Relaxed structures: Cu3Au(111) on SnO2-ended BaSnO3(001) (cubic perovskite structure)

The metal film is strained to fit the substrate, and the learned potential PET-MAD placed it. DFT then relaxed the substrate's upper half and the film's two nearest planes, with the rest of the film rigid.

The substrate's slab alone (8 Ba, 24 O and 8 Sn atoms), relaxed in r2SCAN+rVV10:
40
Lattice="-8.2366 0 0 -4.1183 -8.2366 0 0 0 26.2627" pbc="T T F"
O -10.296 -6.177 5.5
O -6.177 -6.177 5.5
O -6.177 -2.059 5.5
O -2.059 -2.059 5.5
Ba -8.236 -4.119 5.596
Ba -4.118 -4.119 5.596
Ba -4.118 0 5.596
Ba 0 0 5.596
Sn -10.296 -6.178 7.537
O -8.237 -6.178 7.537
Sn -6.178 -6.178 7.537
O -4.118 -6.178 7.537
O -6.177 -4.118 7.537
O -2.059 -4.118 7.537
O -8.237 -2.059 7.537
Sn -6.178 -2.059 7.537
O -4.118 -2.059 7.537
Sn -2.059 -2.059 7.537
O -6.178 0 7.537
O -2.059 0 7.537
O -10.296 -6.178 9.612
O -6.178 -6.178 9.612
O -6.178 -2.06 9.612
O -2.059 -2.06 9.612
Ba -8.237 -4.119 9.662
Ba -4.119 -4.119 9.662
Ba -4.119 0 9.662
Ba 0 0 9.662
Sn -10.296 -6.178 11.628
Sn -6.178 -6.178 11.628
Sn -6.178 -2.06 11.628
Sn -2.06 -2.06 11.628
O -8.237 -6.179 11.653
O -4.119 -6.179 11.653
O -6.178 -4.119 11.653
O -2.06 -4.119 11.653
O -8.237 -2.06 11.653
O -4.119 -2.06 11.653
O -6.178 -0.001 11.653
O -2.06 -0.001 11.653

The strained film alone (12 Au and 36 Cu atoms), relaxed in r2SCAN+rVV10:
48
Lattice="-8.2366 0 0 -4.1183 -8.2366 0 0 0 26.2627" pbc="T T F"
Au -9.105 -6.936 13.607
Au -4.986 -4.19 13.607
Au -0.868 -1.445 13.607
Cu -5.032 -6.934 13.744
Cu -2.97 -5.633 13.746
Cu -7.09 -5.49 13.744
Cu -9.15 -4.188 13.744
Cu -7.088 -2.887 13.746
Cu -2.972 -2.745 13.744
Cu -5.032 -1.443 13.744
Cu -2.97 -0.142 13.746
Cu -7.09 0.001 13.744
Cu -10.664 -6.934 15.888
Au -6.561 -6.934 15.898
Cu -8.619 -5.563 15.871
Cu -4.501 -5.558 15.874
Cu -6.546 -4.188 15.888
Au -2.443 -4.188 15.898
Cu -8.619 -2.812 15.874
Cu -4.501 -2.818 15.871
Au -6.561 -1.443 15.898
Cu -2.428 -1.442 15.888
Cu -4.501 -0.067 15.874
Cu -0.382 -0.072 15.871
Cu -8.106 -6.938 18.064
Au -3.988 -6.938 18.064
Cu -10.165 -5.565 18.064
Cu -6.047 -5.565 18.064
Au -8.106 -4.192 18.064
Cu -3.988 -4.192 18.064
Cu -6.047 -2.82 18.064
Cu -1.929 -2.82 18.064
Cu -8.106 -1.447 18.064
Au -3.988 -1.447 18.064
Cu -6.047 -0.074 18.064
Cu -1.929 -0.074 18.064
Au -9.479 -6.938 20.21
Cu -5.361 -6.938 20.21
Cu -7.42 -5.565 20.21
Cu -3.301 -5.565 20.21
Cu -9.479 -4.192 20.21
Au -5.361 -4.192 20.21
Cu -7.42 -2.82 20.21
Cu -3.301 -2.82 20.21
Cu -5.361 -1.447 20.21
Au -1.242 -1.447 20.21
Cu -7.42 -0.074 20.21
Cu -3.301 -0.074 20.21
